Relaxed point defects in MgZnS2 (P-4m2)

Each is one defect in a periodic cell, named by the atoms that it adds and removes. Nearby atoms may have rearranged, and its site needn't be the most stable one. Unless it was free, the lattice is the bulk crystal's, which may come from another functional.

One interstitial Pd atom (Mg12PdS24Zn12, charge +2, atomic moments summing to 1.7 μB), relaxed in r2SCAN:
49
Lattice="-3.8998 -7.7996 -5.548 3.8998 -7.7996 5.548 -7.7996 3.8998 5.548" pbc="T T T"
Zn -5.837 -5.911 -2.781
Zn -1.932 -9.969 -2.609
Zn -1.919 -5.648 -2.619
S -5.667 -3.909 -1.579
S -1.954 -7.809 -1.482
S -1.962 -11.835 -1.384
S -5.861 -7.796 -1.432
S -1.9 -3.766 -1.415
Mg -7.548 -3.908 -0.186
Mg -3.938 -7.816 0.029
Mg -3.847 -3.888 0.031
S 0.079 -13.744 1.442
S -0.007 -9.755 1.388
S -3.918 -5.851 1.444
S -7.845 -5.79 1.443
S -0.051 -5.83 1.421
Pd -9.74 -3.912 1.4
S -7.842 -2.018 1.434
S -3.903 -1.932 1.448
S -3.918 -9.77 1.472
S 0.053 -1.875 1.482
Zn -1.93 -9.716 2.713
Zn -5.844 -9.71 2.804
Zn -5.823 -5.823 2.794
Zn -1.977 -5.848 2.78
Zn -5.82 -1.979 2.783
Zn -2 -1.928 2.819
S 1.781 -7.791 4.008
S -5.866 -7.775 4.087
S -2.001 -7.812 4.068
S -5.824 -3.895 4.088
S -1.934 -3.891 4.074
S -5.846 -0.034 4.094
S -5.837 -11.708 4.21
Mg 3.674 -7.821 5.367
Mg -7.772 -7.829 5.549
Mg -3.925 -7.778 5.532
Mg -7.756 -3.884 5.53
Mg -3.869 -3.895 5.547
Mg -0.097 -7.783 5.555
Mg -0.042 -3.921 5.586
Mg -7.746 0.027 5.567
Mg -3.917 -0.03 5.555
S 0.007 -5.857 7.042
S -3.869 -5.844 7.019
S -3.889 -1.96 7.037
Zn -5.869 -5.804 8.232
Zn -5.892 -1.972 8.236
Zn -1.934 -5.899 8.352

One interstitial Pd atom (Mg12PdS24Zn12, charge +4), loosely relaxed in r2SCAN:
49
Lattice="-3.8998 -7.7996 -5.548 3.8998 -7.7996 5.548 -7.7996 3.8998 5.548" pbc="T T T"
S -3.704 -6.028 -4.06
Zn -5.84 -5.953 -2.748
Zn -1.873 -10.069 -2.535
Zn -1.869 -5.555 -2.543
S -1.923 -7.813 -1.597
S -5.563 -3.931 -1.633
S -5.876 -7.796 -1.386
S -1.852 -3.692 -1.369
S -1.938 -11.912 -1.332
Mg -7.435 -3.908 -0.254
Mg -3.936 -7.846 0.031
Mg -3.805 -3.885 0.046
S 0.004 -9.748 1.366
S -3.897 -5.867 1.414
S -0.068 -5.823 1.411
Pd -9.708 -3.914 1.397
S -7.911 -2.104 1.437
S -3.89 -1.925 1.448
S -3.886 -9.79 1.496
S -7.896 -5.708 1.454
S 0.2 -1.787 1.523
Zn -1.888 -9.7 2.723
Zn 1.882 -5.909 2.684
Zn -5.826 -9.63 2.762
Zn -1.978 -5.873 2.789
Zn -5.742 -5.795 2.803
Zn -5.74 -2.018 2.832
Zn -2.075 -1.913 2.897
S 1.736 -7.803 4.003
S -2.018 -7.823 4.091
S -5.878 -7.741 4.068
S -5.769 -3.91 4.108
S -1.889 -3.894 4.051
S -5.844 -0.077 4.102
S -5.813 -11.698 4.36
Mg 3.617 -7.824 5.332
Mg -3.95 -7.763 5.524
Mg -7.705 -3.87 5.517
Mg -7.738 -7.845 5.571
Mg -0.117 -7.77 5.568
Mg -3.81 -3.9 5.563
Mg -0.032 -3.936 5.609
Mg -3.942 -0.048 5.585
Mg -7.704 0.051 5.598
S -3.838 -5.85 7.047
S 0.023 -5.859 7.08
S -3.891 -1.974 7.073
Zn -5.862 -5.785 8.215
Zn -1.916 -5.982 8.357

One interstitial Pd atom (Mg12PdS24Zn12), relaxed in r2SCAN:
49
Lattice="-3.8998 -7.7996 -5.548 3.8998 -7.7996 5.548 -7.7996 3.8998 5.548" pbc="T T T"
Zn -1.949 -9.751 -2.775
Zn -5.943 -5.847 -2.703
S -1.962 -11.697 -1.46
S -1.952 -7.803 -1.459
S -1.943 -3.898 -1.483
S -5.86 -7.812 -1.438
S -5.858 -3.884 -1.437
Mg -3.899 -11.697 0.009
Mg -0.021 -11.687 -0.001
Mg -7.789 -7.801 0.037
Mg -3.898 -7.795 0.003
Mg -0.003 -7.796 -0.005
Mg -7.805 -3.896 0.002
Mg -3.884 -3.895 -0.023
Mg -0.011 -3.899 -0.005
Mg -0.018 -0.014 0
S -3.88 -5.833 1.441
S 0.001 -5.846 1.448
S -3.873 -1.952 1.443
S -0.109 -13.65 1.505
S -3.897 -9.746 1.461
S -0.007 -9.742 1.452
S -7.803 -5.834 1.453
S 0 -1.957 1.46
S -7.692 -1.944 1.514
Zn -5.837 -5.765 2.716
Zn -5.845 -9.752 2.786
Zn -1.946 -9.747 2.774
Zn -1.937 -5.845 2.776
Zn 1.951 -5.847 2.775
Zn -9.751 -1.958 2.758
Zn -5.746 -1.951 2.842
Zn -1.94 -1.953 2.774
S -5.858 -11.798 4.036
S -5.858 -7.708 4.039
S -1.944 -7.796 4.082
S 1.947 -7.801 4.084
S -5.829 -3.897 4.117
S -1.946 -3.899 4.101
S -5.831 -0.006 4.128
Mg -3.891 -7.801 5.53
Mg 0.004 -7.808 5.531
Pd -5.853 -9.751 5.556
Mg -3.882 -3.901 5.568
S -3.916 -5.865 6.986
S -0.016 -5.866 6.99
S -3.897 -1.955 7.023
Zn -1.968 -5.943 8.263
Zn -5.854 -5.845 8.31

One interstitial Pd atom (Mg12PdS24Zn12, charge +1, atomic moments summing to 0.8 μB), relaxed in r2SCAN:
49
Lattice="-3.8998 -7.7996 -5.548 3.8998 -7.7996 5.548 -7.7996 3.8998 5.548" pbc="T T T"
Zn -1.957 -9.75 -2.767
Zn -5.94 -5.854 -2.697
Zn -1.961 -5.86 -2.683
S -1.968 -11.705 -1.475
S -5.855 -7.812 -1.445
S -1.947 -7.82 -1.436
S -5.83 -3.888 -1.446
S -1.944 -3.892 -1.448
Mg -0.066 -11.67 -0.007
Mg -7.785 -7.8 0.016
Mg -3.902 -7.796 -0.002
Mg -0.004 -7.805 0.018
Mg -7.748 -3.923 -0.002
Mg -3.884 -3.892 0.009
Mg -0.01 -3.9 0.021
Mg -0.071 -0.047 -0.003
S -3.875 -9.754 1.44
S -0.064 -13.661 1.516
S 0.001 -9.757 1.462
S 0.001 -5.852 1.451
S -7.803 -5.849 1.463
S -3.871 -5.849 1.452
S 0.002 -1.954 1.47
S -7.745 -1.936 1.532
S -3.888 -1.942 1.459
Zn -5.841 -9.757 2.65
Zn -5.827 -5.727 2.67
Zn 1.936 -9.756 2.784
Zn -1.94 -9.747 2.774
Zn 1.941 -5.851 2.77
Zn -1.924 -5.841 2.783
Zn -1.943 -1.952 2.776
Zn -5.754 -1.929 2.844
S -5.861 -11.73 4.06
S -5.847 -7.776 4.053
S -1.925 -7.8 4.076
S 1.932 -7.798 4.077
S -5.849 -3.901 4.105
S -1.951 -3.896 4.094
S -5.845 0.021 4.13
Pd -5.846 -9.747 5.517
Mg -3.835 -7.765 5.527
Mg 0.005 -7.802 5.545
Mg -3.888 -3.902 5.543
Mg -0.005 -3.901 5.533
S -3.922 -5.847 6.998
S -0.012 -5.847 7.001
S -3.916 -1.957 6.997
Zn -1.969 -5.962 8.23

One interstitial Pd atom (Mg12PdS24Zn12, charge +3, atomic moments summing to 0.8 μB), relaxed in r2SCAN:
49
Lattice="-3.8998 -7.7996 -5.548 3.8998 -7.7996 5.548 -7.7996 3.8998 5.548" pbc="T T T"
S -3.729 -6.039 -4.066
Zn -5.85 -5.962 -2.764
Zn -1.937 -9.939 -2.452
Zn -1.902 -5.662 -2.473
S -5.64 -3.943 -1.608
S -5.902 -7.794 -1.379
S -1.971 -7.799 -1.37
S -1.895 -3.736 -1.363
S -1.955 -11.855 -1.33
Mg -7.578 -3.909 -0.301
Mg -3.986 -7.811 0.096
Mg 0.043 -7.772 0.071
Mg -3.863 -3.886 0.052
S -0.007 -9.786 1.407
Pd -9.751 -3.909 1.417
S -7.953 -2.108 1.431
S -3.927 -9.787 1.485
S -3.968 -5.831 1.477
S -0.081 -5.79 1.457
S -7.967 -5.692 1.45
S -3.934 -1.927 1.459
S 0.149 -1.778 1.521
Zn -5.885 -9.697 2.744
Zn -1.933 -9.727 2.716
Zn 1.878 -5.862 2.709
Zn -2.013 -5.856 2.802
Zn -5.859 -5.774 2.824
Zn -5.83 -2.004 2.814
Zn -2.066 -1.898 2.862
S -5.922 -7.77 4.039
S 1.757 -7.798 3.996
S -5.859 -11.71 4.118
S -2.035 -7.834 4.077
S -5.864 -3.884 4.128
S -1.934 -3.874 4.064
S -5.901 -0.028 4.056
Mg 3.679 -7.824 5.289
Mg -3.991 -7.8 5.495
Mg -0.117 -7.793 5.544
Mg -3.878 -3.887 5.541
Mg -7.752 -7.862 5.581
Mg -0.057 -3.932 5.6
Mg -4.004 -0.007 5.55
Mg -7.733 0.064 5.606
S -3.899 -5.868 6.98
S 0.018 -5.879 7.038
S -3.944 -1.94 7.021
Zn -5.868 -5.813 8.234
Zn -1.961 -5.917 8.284
